Relaxed structures: Pt2Ga3 with Zn on 2 of 8 Pt sites and Al on 6 of 12 Ga sites

The cell and atoms relaxed within their starting symmetry. The learned potential PET-MAD chose the sites of any additives.

The crystal (Al3Ga3Pt3Zn), relaxed in r2SCAN:
{"group": "Pm", "cell": {"a": 5.076, "b": 4.316, "c": 7.463, "beta": 91.18}, "sites": [["Al", "1a", 0.655, 0, 0.3301], ["Al", "1a", 0.9538, 0, 0.0087], ["Al", "1b", 0.9772, 0.5, 0.4909], ["Ga", "1a", 0.381, 0, 0.6508], ["Ga", "1b", 0.3579, 0.5, 0.1883], ["Ga", "1b", 0.6351, 0.5, 0.8275], ["Pt", "1a", 0.1671, 0, 0.3331], ["Pt", "1a", 0.8785, 0, 0.6776], ["Pt", "1b", 0.8429, 0.5, 0.1567], ["Zn", "1b", 0.1516, 0.5, 0.8363]]}
